Relaxed crystal structures

Tm2S3 (R-3c), relaxed in r2SCAN:
{"group": "R-3c", "cell": {"a": 6.766, "c": 18.267}, "sites": [["Tm", "12c", 0, 0, 0.3494], ["S", "18e", 0.3031, 0, 0.25]]}

Tm2S3 (C2/m), relaxed in r2SCAN:
{"group": "C2/m", "cell": {"a": 14.657, "b": 3.918, "c": 8.851, "beta": 105.92}, "sites": [["Tm", "4i", 0.1413, 0, 0.8287], ["Tm", "4i", 0.3447, 0, 0.6676], ["S", "4i", 0.2121, 0, 0.1477], ["S", "4i", 0.4747, 0, 0.1899], ["S", "4i", 0.8488, 0, 0.4708]]}

Tm2S3 (Immm), relaxed in r2SCAN:
{"group": "Immm", "cell": {"a": 3.864, "b": 5.312, "c": 12.095}, "sites": [["Tm", "4i", 0, 0, 0.1578], ["S", "2b", 0, 0.5, 0.5], ["S", "4j", 0.5, 0, 0.3106]]}

Tm2S3 (P63/mcm), relaxed in r2SCAN:
{"group": "P6_3/mcm", "cell": {"a": 6.748, "c": 6.842}, "sites": [["Tm", "4d", "1/3", "2/3", 0], ["S", "6g", 0.6092, 0, 0.25]]}

Tm2S3 (P63/mcm), relaxed in r2SCANh:
{"group": "P6_3/mcm", "cell": {"a": 6.743, "c": 6.837}, "sites": [["Tm", "4d", "1/3", "2/3", 0], ["S", "6g", 0.6089, 0, 0.25]]}

Tm2S3 (Pnma), relaxed in r2SCANh:
{"group": "Pnma", "cell": {"a": 10.446, "b": 3.793, "c": 10.368}, "sites": [["Tm", "4c", 0.0106, 0.25, 0.1869], ["Tm", "4c", 0.1916, 0.25, 0.504], ["S", "4c", 0.1184, 0.25, 0.9443], ["S", "4c", 0.2737, 0.25, 0.1936], ["S", "4c", 0.4537, 0.25, 0.8728]]}

Tm2S3 (P-62m), relaxed in r2SCAN:
{"group": "P-62m", "cell": {"a": 6.905, "c": 3.516}, "sites": [["Tm", "2c", "1/3", "2/3", 0], ["S", "3g", 0.5594, 0, 0.5]]}

Tm2S3 (P63/mcm), relaxed in r2SCAN:
{"group": "P6_3/mcm", "cell": {"a": 6.788, "c": 13.903}, "sites": [["Tm", "4d", "1/3", "2/3", 0], ["Tm", "4c", "1/3", "2/3", 0.25], ["S", "12k", 0.5926, 0, 0.1243]]}

Tm2S3 (C2/m), relaxed in r2SCAN:
{"group": "C2/m", "cell": {"a": 25.645, "b": 3.91, "c": 13.262, "beta": 116.13}, "sites": [["Tm", "2a", 0, 0, 0], ["Tm", "2d", 0, 0.5, 0.5], ["Tm", "4i", 0.1457, 0, 0.5915], ["Tm", "4i", 0.2106, 0, 0.3478], ["Tm", "4i", 0.4406, 0, 0.7248], ["S", "4i", 0.0378, 0, 0.4024], ["S", "4i", 0.1013, 0, 0.1987], ["S", "4i", 0.2548, 0, 0.7335], ["S", "4i", 0.3219, 0, 0.5334], ["S", "4i", 0.3943, 0, 0.3368], ["S", "4i", 0.4672, 0, 0.0975]]}

Tm2S3 (P2/m), relaxed in r2SCAN:
{"group": "P2/m", "cell": {"a": 9.548, "b": 3.902, "c": 11.731, "beta": 103.75}, "sites": [["Tm", "1d", 0.5, 0, 0], ["Tm", "1f", 0, 0.5, 0.5], ["Tm", "2m", 0.2927, 0, 0.3857], ["Tm", "2n", 0.3831, 0.5, 0.7136], ["S", "2n", 0.3167, 0.5, 0.9072], ["S", "2n", 0.116, 0.5, 0.3186], ["S", "2m", 0.4303, 0, 0.2163], ["S", "2m", 0.1966, 0, 0.5916], ["S", "1h", 0.5, 0.5, 0.5]]}
